Relaxed structures from a DFT study of the aqueous oxidation of the Si-Si bond of SiH2(OH)-Si(GeH3)3 (a cluster model of SiGe) by peracetic acid; 3 further explicit waters, multistep oxidation

They can include metastable forms and fragments. Learned potentials proposed many of the starting structures.

The reactants' complex (2 C, 3 Ge, 22 H, 7 O and 2 Si atoms, singlet), relaxed in B3LYP-D4 in a continuum of water:
36
pbc="F F F"
O 0.747 0.542 -1.988
Si 0.36 1.874 -1.056
Si 0.545 1.414 1.236
Ge 2.821 1.703 1.919
Ge -0.105 -0.828 1.768
Ge -0.826 2.955 2.448
O -1.189 -1.164 -2.368
O -1.929 -0.784 -1.205
C -2.996 0.017 -1.486
C -3.676 0.407 -0.209
O -3.292 0.36 -2.606
O -0.243 -3.734 -1.701
O 2.398 -3.378 -1.056
O 2.945 -0.736 -1.343
H 1.593 0.045 -1.751
H 1.242 3.018 -1.414
H -1.031 2.226 -1.433
H 3.362 3.083 1.485
H 2.947 1.594 3.453
H 3.734 0.621 1.3
H -1.633 -0.97 1.89
H 0.404 -1.825 0.71
H 0.517 -1.218 3.128
H -0.408 4.413 2.164
H -0.706 2.709 3.967
H -2.307 2.791 2.047
H 3.258 -0.406 -0.485
H -3.112 1.244 0.234
H -3.676 -0.42 0.512
H -4.699 0.736 -0.43
H -0.602 -2.847 -1.926
H -0.749 -4.014 -0.923
H 2.751 -1.699 -1.198
H 1.437 -3.523 -1.252
H -0.391 -0.542 -2.293
H 2.511 -3.662 -0.136

The products' complex (2 C, 3 Ge, 22 H, 7 O and 2 Si atoms, singlet), relaxed in B3LYP-D4 in a continuum of water:
36
pbc="F F F"
O 1.055 -2.068 -1.571
Si 1.973 -1.051 -0.657
Si 0.693 1.785 -0.202
Ge 1.23 2.558 -2.41
Ge -1.643 2.178 0.145
Ge 1.982 3.009 1.401
O 1.061 0.169 -0.049
O -1.841 -0.982 1.531
C -0.819 -1.24 2.16
C -0.271 -0.367 3.248
O -0.086 -2.318 1.929
O -1.125 -0.84 -2.887
O -0.721 -3.635 -0.28
O -2.722 -1.992 -0.923
H 0.468 -2.729 -1.118
H 2.986 -0.488 -1.574
H 2.581 -1.777 0.476
H 0.888 4.059 -2.52
H 2.727 2.383 -2.744
H 0.415 1.805 -3.485
H -2.521 1.202 -0.663
H -1.941 3.611 -0.355
H -2.051 2.108 1.629
H 1.637 2.585 2.844
H 3.492 2.768 1.182
H 1.712 4.523 1.267
H -2.238 -1.486 -1.618
H -0.024 -0.97 4.134
H 0.664 0.092 2.889
H -0.986 0.423 3.505
H -0.985 0.119 -2.892
H -0.294 -1.214 -2.522
H -0.836 -4.596 -0.339
H -0.424 -2.858 1.151
H -2.477 -1.557 -0.077
H -1.561 -3.208 -0.604

An intermediate (2 C, 3 Ge, 22 H, 7 O and 2 Si atoms, singlet), relaxed in B3LYP-D4 in a continuum of water:
36
pbc="F F F"
O -2.524 -0.506 -1.768
Si -0.78 -0.11 -1.721
Si -0.769 0.698 0.522
Ge -2.715 0.032 1.753
Ge -0.878 3.09 0.468
Ge 1.025 0.133 2.004
O 1.147 -0.137 -1.796
O 1.711 1.122 -1.384
C 3.038 1.084 -1.211
C 3.555 2.419 -0.758
O 3.717 0.091 -1.4
O -0.584 -3.184 0.726
O 1.576 -2.44 -0.386
O -2.676 -2.853 -0.575
H -3.144 0.175 -1.464
H -0.818 1.002 -2.712
H -0.494 -1.504 -2.161
H -2.856 0.86 3.053
H -2.643 -1.453 2.178
H -4.026 0.22 0.954
H 0.421 3.725 -0.077
H -1.124 3.681 1.877
H -2.036 3.573 -0.436
H 0.818 -1.278 2.603
H 2.43 0.162 1.372
H 1.041 1.118 3.198
H -0.687 -2.67 1.549
H 4.283 2.783 -1.499
H 2.749 3.152 -0.633
H 4.082 2.278 0.198
H 0.283 -2.847 0.254
H -2.759 -3.519 -1.275
H 2.265 -2.351 0.291
H 1.534 -1.557 -0.839
H -2.698 -1.958 -1.039
H -1.465 -3.029 0.133

An intermediate (2 C, 3 Ge, 22 H, 7 O and 2 Si atoms, singlet), relaxed in B3LYP-D4 in a continuum of water:
36
pbc="F F F"
O -2.645 -0.571 -1.732
Si -0.571 -0.151 -1.624
Si -0.755 0.648 0.59
Ge -2.702 -0.062 1.789
Ge -0.914 3.036 0.46
Ge 1.096 0.139 2.022
O 1.229 -0.135 -1.78
O 1.727 1.178 -1.473
C 3.058 1.192 -1.256
C 3.506 2.571 -0.875
O 3.76 0.208 -1.348
O -0.52 -3.238 0.762
O 1.907 -2.471 -0.345
O -2.894 -2.908 -0.545
H -3.286 0.075 -1.392
H -0.871 0.859 -2.662
H -0.507 -1.58 -1.987
H -2.842 0.789 3.071
H -2.609 -1.54 2.221
H -3.995 0.119 0.965
H 0.394 3.676 -0.05
H -1.225 3.637 1.849
H -2.05 3.46 -0.498
H 1.054 1.095 3.237
H 0.994 -1.3 2.571
H 2.471 0.3 1.351
H -2.017 -3.05 -0.102
H 2.743 3.328 -1.093
H 3.71 2.568 0.208
H 4.442 2.8 -1.403
H 1.85 -1.596 -0.785
H -2.971 -3.622 -1.195
H 0.33 -2.937 0.358
H 2.537 -2.341 0.379
H -2.838 -1.447 -1.274
H -0.594 -2.729 1.584

A reactant or product on its own (3 Ge, 12 H, 2 O and 2 Si atoms, singlet), relaxed in B3LYP-D4 in a continuum of water:
19
pbc="F F F"
O 2.284 0.062 2.378
Si 0.694 0.455 2.582
O -0.031 0.788 1.151
Si -0.328 0.185 -0.377
Ge -1.762 -1.729 -0.204
Ge 1.76 -0.469 -1.357
Ge -1.38 1.914 -1.65
H 2.51 -0.755 1.904
H 0.695 1.68 3.401
H -0.032 -0.661 3.229
H -1.096 -2.847 0.628
H -3.101 -1.365 0.472
H -2.066 -2.292 -1.608
H 2.468 -1.501 -0.45
H 2.705 0.74 -1.528
H 1.538 -1.111 -2.742
H -1.692 1.401 -3.071
H -2.704 2.356 -0.991
H -0.463 3.15 -1.768
